Relaxed structures: P-3m1 SrZn2As2(10-11) on I-42d AgAlS2(110)

4 cells of SrZn2As2(10-11) on 3 of AgAlS2(110), with [1-210] along [1-10]; the film is strained by −4.0% and −5.0% in the plane and +2.3% along its normal. The learned potential PET-MAD placed the film on the substrate, for up to three pairs of terminations. DFT then relaxed up to 6 Å on each side of the interface, with the rest of the substrate held and the rest of the film rigid, and the same atoms of each slab alone.

The interface (27 Ag, 27 Al, 56 As, 54 S, 28 Sr and 56 Zn atoms), relaxed in r2SCAN+rVV10:
248
Lattice="4.9854 6.348 0 -14.6172 6.348 0 0 0 53.76" pbc="T T F"
S -8.43 3.828 6.873
S -1.895 3.828 6.873
S -9.979 10.176 6.873
S -12.161 7.224 7.537
S -5.627 7.224 7.537
S 0.907 7.224 7.537
Al -3.567 2.999 7.916
Ag -7.832 5.989 7.854
Ag -1.298 5.989 7.854
Al -11.649 9.347 7.916
Al -5.115 9.347 7.916
Ag -9.381 12.337 7.854
Ag -1.02 3.275 9.173
Ag -9.103 9.623 9.173
Ag -2.569 9.623 9.173
S -5.014 4.042 9.255
S 1.521 4.042 9.255
S -6.562 10.39 9.255
Al -11.34 6.293 9.395
Al -4.806 6.293 9.395
Al 1.729 6.293 9.395
S -1.146 0.724 9.644
S -9.229 7.072 9.644
S -2.695 7.072 9.644
S -12.458 6.973 11.252
S -5.924 6.973 11.252
S 0.61 6.973 11.252
Ag -4.029 3.14 11.447
Al -14.612 6.349 11.437
Al -8.078 6.349 11.437
Al -1.544 6.349 11.437
Ag -12.112 9.488 11.447
Ag -5.578 9.488 11.447
S -8.195 4.096 11.571
S -1.661 4.096 11.571
S -9.743 10.443 11.571
S -0.9 0.933 13.268
S -8.983 7.281 13.268
S -2.449 7.281 13.268
Al -7.309 3.174 13.446
Al -0.774 3.174 13.446
Ag -11.35 6.348 13.446
Ag -4.816 6.348 13.446
Ag 1.718 6.348 13.446
Al -8.857 9.522 13.446
S -5.162 3.828 13.624
S 1.372 3.828 13.624
S -6.71 10.176 13.624
S -8.429 3.828 15.286
S -1.895 3.828 15.286
S -9.978 10.176 15.286
Ag 0 0 15.464
Al -4.042 3.174 15.464
Al 2.493 3.174 15.464
Ag -8.083 6.348 15.464
Ag -1.549 6.348 15.464
Al -5.59 9.522 15.464
S -12.251 7.281 15.642
S -5.716 7.281 15.642
S 0.818 7.281 15.642
S -4.942 4.107 17.304
S 1.592 4.107 17.304
S -6.491 10.455 17.304
Ag -7.309 3.174 17.482
Ag -0.774 3.174 17.482
Al -11.35 6.348 17.482
Al -4.816 6.348 17.482
Al 1.718 6.348 17.482
Ag -8.857 9.522 17.482
S -1.12 0.654 17.66
S -9.203 7.002 17.66
S -2.669 7.002 17.66
S -12.549 7.059 19.222
S 0.49 7.174 19.211
S -5.848 6.924 19.399
Ag -5.367 9.426 19.386
Al -8.04 6.327 19.49
Al -9.662 12.654 19.478
Ag 2.277 3.222 19.612
Al -1.6 6.401 19.575
S -9.933 10.424 19.567
S -8.029 4.061 19.749
S -1.732 4.149 19.701
Ag -4.175 3.348 19.826
Ag 1.658 6.356 21.187
S -6.875 10.458 21.232
S -0.946 0.942 21.257
Ag -11.176 6.669 21.283
Al -8.901 9.468 21.311
S -8.819 7.241 21.365
Al -0.789 3.168 21.509
S -2.313 7.273 21.585
Al -7.195 3.204 21.706
S 1.306 3.906 21.811
Ag -4.7 6.415 21.836
S -5.094 3.855 22.253
Al -5.504 9.2 22.36
S -8.77 3.961 23.203
S -12.678 7.114 23.245
S -10.022 10.082 23.175
S -1.761 3.72 23.464
S -6.189 7.564 23.517
Al -12.104 9.239 23.457
Ag 4.201 6.362 23.636
S 1.254 6.938 23.608
Al -3.756 2.756 23.894
Ag -1.115 6.165 24.032
Ag -10.737 5.723 24.062
Sr -7.823 6.131 25.486
Zn -9.811 10.239 25.608
Zn -12.484 7.099 25.719
Zn -2.76 7.197 25.842
Zn -5.306 4.071 25.867
Sr -5.353 9.191 25.941
As 2.457 3.162 25.991
Sr -0.538 2.899 26.132
As -9.694 12.614 26.201
Sr 1.94 6.075 26.314
As -4.901 6.311 26.343
As -2.426 9.514 26.28
As -3.509 2.688 26.593
As -10.671 5.748 26.697
As -1.012 5.823 26.749
As -8.211 8.881 26.738
Zn -10.341 8.053 27.507
Zn -7.874 11.177 27.529
Zn -3.161 4.957 27.629
Zn -0.676 8.131 27.599
Zn 2.123 3.356 28.678
Zn 4.626 6.503 28.671
Zn -7.654 3.363 28.755
Zn -5.176 6.51 28.792
As -0.014 2.463 29.395
As 2.478 5.642 29.441
As -7.311 5.639 29.491
As -4.81 8.812 29.462
Sr -10.247 5.38 29.748
Sr -7.765 8.558 29.747
Sr -2.963 2.227 29.756
Sr -0.478 5.394 29.764
As -10.803 8.361 29.961
As -8.276 11.53 30.002
As -3.435 5.143 30.095
As -0.938 8.333 30.071
Zn -5.629 4.303 30.807
Zn -12.937 7.477 30.807
Zn -3.136 7.477 30.807
Zn -10.444 10.651 30.807
Zn -0.281 2.706 31.993
Zn -7.59 5.88 31.993
Zn 2.211 5.88 31.993
Zn -5.097 9.054 31.993
As -2.452 1.839 32.785
As -9.761 5.013 32.785
As 0.041 5.013 32.785
As -7.268 8.187 32.785
Sr -2.939 4.776 33.061
Sr -10.248 7.95 33.061
Sr -0.447 7.95 33.061
Sr -7.755 11.124 33.061
As -5.923 4.539 33.342
As -13.231 7.713 33.342
As -3.43 7.713 33.342
As -10.739 10.887 33.342
Zn -0.787 0.501 34.135
Zn -8.096 3.675 34.135
Zn 1.705 3.675 34.135
Zn -5.603 6.849 34.135
Zn -2.749 2.078 35.321
Zn -10.057 5.252 35.321
Zn -0.256 5.252 35.321
Zn -7.565 8.426 35.321
As -2.427 4.385 36.112
As -9.735 7.559 36.112
As 0.066 7.559 36.112
As -7.243 10.733 36.112
Sr -5.407 4.148 36.389
Sr -12.715 7.322 36.389
Sr -2.914 7.322 36.389
Sr -10.223 10.496 36.389
As -1.081 0.737 36.67
As -8.39 3.911 36.67
As 1.411 3.911 36.67
As -5.897 7.085 36.67
Zn -0.762 3.047 37.462
Zn -8.07 6.221 37.462
Zn 1.731 6.221 37.462
Zn -5.578 9.395 37.462
Zn -2.723 4.624 38.648
Zn -10.032 7.798 38.648
Zn -0.231 7.798 38.648
Zn -7.539 10.972 38.648
As -4.894 3.757 39.44
As -12.203 6.931 39.44
As -2.401 6.931 39.44
As -9.71 10.105 39.44
Sr -0.565 0.346 39.717
Sr -7.874 3.52 39.717
Sr 1.927 3.52 39.717
Sr -5.381 6.694 39.717
As -1.056 3.283 39.998
As -8.364 6.457 39.998
As 1.437 6.457 39.998
As -5.872 9.631 39.998
Zn -3.229 2.419 40.79
Zn -10.538 5.593 40.79
Zn -0.736 5.593 40.79
Zn -8.045 8.767 40.79
Zn -5.191 3.996 41.976
Zn -12.499 7.17 41.976
Zn -2.698 7.17 41.976
Zn -10.007 10.344 41.976
As 2.441 3.128 42.721
As -4.868 6.302 42.721
As 4.933 6.302 42.721
As -2.375 9.476 42.721
Sr -0.552 2.905 43.004
Sr -7.861 6.079 43.004
Sr 1.94 6.079 43.004
Sr -5.368 9.253 43.004
As -3.524 2.668 43.355
As -10.832 5.843 43.355
As -1.031 5.843 43.355
As -8.339 9.017 43.355
Zn -3.202 4.982 44.142
Zn -10.511 8.156 44.142
Zn -0.71 8.156 44.142
Zn -8.018 11.33 44.142
Zn -0.435 0.245 45.171
Zn -7.743 3.419 45.171
Zn 2.058 3.419 45.171
Zn -5.25 6.593 45.171
As -0.095 2.544 46.053
As -7.403 5.718 46.053
As 2.398 5.718 46.053
As -4.911 8.892 46.053
Sr -3.015 2.271 46.441
Sr -10.323 5.445 46.441
Sr -0.522 5.445 46.441
Sr -7.831 8.619 46.441
As -3.48 5.201 46.712
As -10.788 8.375 46.712
As -0.987 8.375 46.712
As -8.296 11.549 46.712
Zn -5.69 4.37 46.913
Zn -12.998 7.543 46.913
Zn -3.197 7.544 46.913
Zn -10.506 10.718 46.913

The strained slab of P-3m1 SrZn2As2(10-11) alone (56 As, 28 Sr and 56 Zn atoms), relaxed in r2SCAN+rVV10:
140
Lattice="4.9854 6.348 0 -14.6172 6.348 0 0 0 34.56" pbc="T T F"
Zn -5.149 3.946 6.78
Zn -12.457 7.12 6.78
Zn -2.656 7.12 6.78
Zn -9.965 10.294 6.78
As -4.862 6.286 6.931
As -12.17 9.46 6.931
As -2.369 9.46 6.931
As -9.677 12.634 6.931
Sr -0.493 2.854 7.264
Sr -7.801 6.028 7.264
Sr 2 6.028 7.264
Sr -5.309 9.202 7.264
As -3.425 2.59 7.604
As -10.733 5.764 7.604
As -0.932 5.764 7.604
As -8.241 8.938 7.604
Zn -3.07 4.877 8.481
Zn -10.378 8.051 8.481
Zn -0.577 8.051 8.481
Zn -7.886 11.225 8.481
Zn -0.315 0.15 9.493
Zn -7.623 3.324 9.493
Zn 2.178 3.324 9.493
Zn -5.131 6.498 9.493
As 0.026 2.449 10.323
As -7.283 5.623 10.323
As 2.519 5.623 10.323
As -4.79 8.797 10.323
Sr -2.951 2.218 10.656
Sr -10.26 5.392 10.656
Sr -0.459 5.392 10.656
Sr -7.767 8.566 10.656
As -3.463 5.178 10.931
As -10.772 8.352 10.931
As -0.971 8.352 10.931
As -8.279 11.526 10.931
Zn -5.62 4.301 11.697
Zn -12.929 7.475 11.697
Zn -3.127 7.475 11.697
Zn -10.436 10.649 11.697
Zn -0.273 2.704 12.883
Zn -7.582 5.878 12.883
Zn 2.22 5.878 12.883
Zn -5.089 9.052 12.883
As -2.444 1.837 13.674
As -9.752 5.011 13.674
As 0.049 5.011 13.674
As -7.26 8.185 13.674
Sr -2.931 4.774 13.951
Sr -10.239 7.948 13.951
Sr -0.438 7.948 13.951
Sr -7.747 11.122 13.951
As -5.914 4.537 14.232
As -13.223 7.711 14.232
As -3.421 7.711 14.232
As -10.73 10.885 14.232
Zn -0.779 0.499 15.024
Zn -8.087 3.673 15.024
Zn 1.714 3.673 15.024
Zn -5.595 6.847 15.024
Zn -2.74 2.076 16.21
Zn -10.049 5.25 16.21
Zn -0.248 5.25 16.21
Zn -7.556 8.424 16.21
As -2.418 4.383 17.002
As -9.727 7.557 17.002
As 0.074 7.557 17.002
As -7.234 10.731 17.002
Sr -5.398 4.146 17.279
Sr -12.707 7.32 17.279
Sr -2.905 7.32 17.279
Sr -10.214 10.494 17.279
As -1.073 0.735 17.56
As -8.381 3.909 17.56
As 1.42 3.909 17.56
As -5.889 7.083 17.56
Zn -0.753 3.045 18.352
Zn -8.062 6.218 18.352
Zn 1.739 6.219 18.352
Zn -5.569 9.393 18.352
Zn -2.715 4.622 19.538
Zn -10.024 7.796 19.538
Zn -0.222 7.796 19.538
Zn -7.531 10.97 19.538
As -4.885 3.755 20.33
As -12.194 6.928 20.33
As -2.393 6.929 20.33
As -9.701 10.103 20.33
Sr -0.557 0.344 20.607
Sr -7.866 3.518 20.607
Sr 1.936 3.518 20.607
Sr -5.373 6.692 20.607
As -1.047 3.281 20.887
As -8.356 6.455 20.887
As 1.445 6.455 20.887
As -5.863 9.629 20.887
Zn -3.221 2.416 21.68
Zn -10.529 5.59 21.68
Zn -0.728 5.59 21.68
Zn -8.037 8.764 21.68
Zn -5.182 3.994 22.866
Zn -12.491 7.168 22.866
Zn -2.69 7.168 22.866
Zn -9.998 10.342 22.866
As 2.449 3.126 23.61
As -4.86 6.3 23.61
As 4.942 6.3 23.61
As -2.367 9.474 23.61
Sr -0.544 2.903 23.894
Sr -7.853 6.077 23.894
Sr 1.949 6.077 23.894
Sr -5.36 9.251 23.894
As -3.515 2.666 24.245
As -10.824 5.84 24.245
As -1.023 5.84 24.245
As -8.331 9.014 24.245
Zn -3.194 4.98 25.032
Zn -10.502 8.154 25.032
Zn -0.701 8.154 25.032
Zn -8.01 11.328 25.032
Zn -0.426 0.243 26.061
Zn -7.735 3.417 26.061
Zn 2.067 3.417 26.061
Zn -5.242 6.591 26.061
As -0.086 2.542 26.943
As -7.395 5.716 26.943
As 2.406 5.716 26.943
As -4.902 8.89 26.943
Sr -3.006 2.269 27.331
Sr -10.315 5.443 27.331
Sr -0.514 5.443 27.331
Sr -7.822 8.617 27.331
As -3.471 5.199 27.602
As -10.78 8.373 27.602
As -0.978 8.373 27.602
As -8.287 11.547 27.602
Zn -5.681 4.367 27.803
Zn -12.99 7.541 27.803
Zn -3.188 7.541 27.803
Zn -10.497 10.715 27.803
